Relaxed crystal structures

Ag2ZnGeS4 (I-42m), relaxed in r2SCAN:
{"group": "I-42m", "cell": {"a": 5.32, "c": 12.116}, "sites": [["Ag", "4d", 0, 0.5, 0.25], ["Zn", "2a", 0, 0, 0], ["Ge", "2b", 0, 0, 0.5], ["S", "8i", 0.2596, 0.2596, 0.109]]}

MgHg2ZnS4 (I-42m), relaxed in r2SCAN:
{"group": "I-42m", "cell": {"a": 5.727, "c": 11.416}, "sites": [["Hg", "4d", 0, 0.5, 0.25], ["Zn", "2a", 0, 0, 0], ["Mg", "2b", 0, 0, 0.5], ["S", "8i", 0.2417, 0.2417, 0.1132]]}

MgHg2ZnS4 (P-4m2), relaxed in r2SCAN:
{"group": "P-4m2", "cell": {"a": 4.036, "c": 11.492}, "sites": [["Zn", "1a", 0, 0, 0], ["Mg", "1d", 0, 0, 0.5], ["Hg", "2f", 0.5, 0.5, 0.2436], ["S", "2g", 0, 0.5, 0.1071], ["S", "2g", 0, 0.5, 0.6197]]}

MgHg2ZnS4 (P2221), relaxed in r2SCAN:
{"group": "P222_1", "cell": {"a": 11.473, "b": 5.719, "c": 5.715}, "sites": [["Zn", "2a", 0.8864, 0, 0], ["Mg", "2b", 0.1156, 0.5, 0], ["Hg", "2a", 0.3632, 0, 0], ["Hg", "2b", 0.6354, 0.5, 0], ["S", "2c", 0, 0.2368, 0.25], ["S", "4e", 0.2275, 0.7573, 0.2598], ["S", "2d", 0.5, 0.2498, 0.25]]}

MgHg2ZnS4 (I-4), relaxed in r2SCAN:
{"group": "I-4", "cell": {"a": 5.725, "c": 11.403}, "sites": [["Hg", "2a", 0, 0, 0], ["Hg", "2c", 0, 0.5, 0.25], ["Zn", "2d", 0, 0.5, 0.75], ["Mg", "2b", 0, 0, 0.5], ["S", "8g", 0.2763, 0.2417, 0.1286]]}

MgHg2ZnS4 (Pc), relaxed in r2SCAN:
{"group": "Pc", "cell": {"a": 6.621, "b": 6.998, "c": 10.448, "beta": 129.39}, "sites": [["Hg", "2a", 0, 0.1596, 0], ["Hg", "2a", 0.2487, 0.3334, 0.7506], ["Mg", "2a", 0.7499, 0.3302, 0.2488], ["Zn", "2a", 0.502, 0.1695, 0.4999], ["S", "2a", 0.141, 0.1783, 0.4919], ["S", "2a", 0.3965, 0.3212, 0.265], ["S", "2a", 0.6203, 0.1473, 0.0076], ["S", "2a", 0.8465, 0.336, 0.7349]]}

MgHg2ZnS4 (Pmn21), relaxed in r2SCAN:
{"group": "Pmn2_1", "cell": {"a": 8.077, "b": 6.994, "c": 6.628}, "sites": [["Hg", "4b", 0.2491, 0.3266, 0], ["Zn", "2a", 0, 0.8309, -0.0066], ["Mg", "2a", 0, 0.1625, 0.4926], ["S", "4b", 0.2428, 0.6778, 0.8858], ["S", "2a", 0, 0.1411, 0.862], ["S", "2a", 0, 0.8423, 0.3459]]}
